Relaxed crystal structures

K2RuTaO6 (P4/mmm), relaxed in r2SCAN:
{"group": "P4/mmm", "cell": {"a": 3.939, "c": 7.878}, "sites": [["K", "2h", 0.5, 0.5, 0.2431], ["Ru", "1a", 0, 0, 0], ["Ta", "1b", 0, 0, 0.5], ["O", "2f", 0, 0.5, 0], ["O", "2e", 0, 0.5, 0.5], ["O", "2g", 0, 0, 0.2478]]}

K2RuTaO6 (P4/mmm), relaxed in HSE06:
{"group": "P4/mmm", "cell": {"a": 3.93, "c": 7.852}, "sites": [["K", "2h", 0.5, 0.5, 0.2425], ["Ru", "1a", 0, 0, 0], ["Ta", "1b", 0, 0, 0.5], ["O", "2f", 0, 0.5, 0], ["O", "2e", 0, 0.5, 0.5], ["O", "2g", 0, 0, 0.2466]]}

K2RuTaO6 (P4/mmm), relaxed in r2SCAN:
{"group": "P4/mmm", "cell": {"a": 3.942, "c": 15.731}, "sites": [["K", "1c", 0.5, 0.5, 0], ["K", "2h", 0.5, 0.5, 0.2439], ["K", "1d", 0.5, 0.5, 0.5], ["Ru", "2g", 0, 0, 0.1229], ["Ta", "2g", 0, 0, 0.3729], ["O", "1a", 0, 0, 0], ["O", "4i", 0, 0.5, 0.1234], ["O", "2g", 0, 0, 0.2464], ["O", "4i", 0, 0.5, 0.3731], ["O", "1b", 0, 0, 0.5]]}

K2RuNbO6 (P4/mmm), relaxed in r2SCAN:
{"group": "P4/mmm", "cell": {"a": 3.94, "c": 7.881}, "sites": [["K", "2h", 0.5, 0.5, 0.2438], ["Ru", "1a", 0, 0, 0], ["Nb", "1b", 0, 0, 0.5], ["O", "2f", 0, 0.5, 0], ["O", "2e", 0, 0.5, 0.5], ["O", "2g", 0, 0, 0.2474]]}

K2RuSbO6 (P4/mmm), relaxed in r2SCAN:
{"group": "P4/mmm", "cell": {"a": 3.913, "c": 7.901}, "sites": [["K", "2h", 0.5, 0.5, 0.243], ["Ru", "1a", 0, 0, 0], ["Sb", "1b", 0, 0, 0.5], ["O", "2f", 0, 0.5, 0], ["O", "2e", 0, 0.5, 0.5], ["O", "2g", 0, 0, 0.2488]]}

K2RuNbO6 (R-3), relaxed in r2SCAN:
{"group": "R-3", "cell": {"a": 5.391, "c": 35.494}, "sites": [["K", "6c", 0, 0, 0.0693], ["K", "6c", 0, 0, 0.4292], ["Ru", "6c", 0, 0, 0.3323], ["Nb", "6c", 0, 0, 0.1727], ["O", "18f", 0.0041, 0.6055, 0.0298], ["O", "18f", 0.0076, 0.5869, 0.5326]]}

Rb2RuNbO6 (R-3), relaxed in r2SCAN:
{"group": "R-3", "cell": {"a": 5.431, "c": 37.668}, "sites": [["Rb", "6c", 0, 0, 0.0681], ["Rb", "6c", 0, 0, 0.4311], ["Ru", "6c", 0, 0, 0.3327], ["Nb", "6c", 0, 0, 0.1713], ["O", "18f", 0.003, 0.6004, 0.0281], ["O", "18f", 0.006, 0.5689, 0.5312]]}
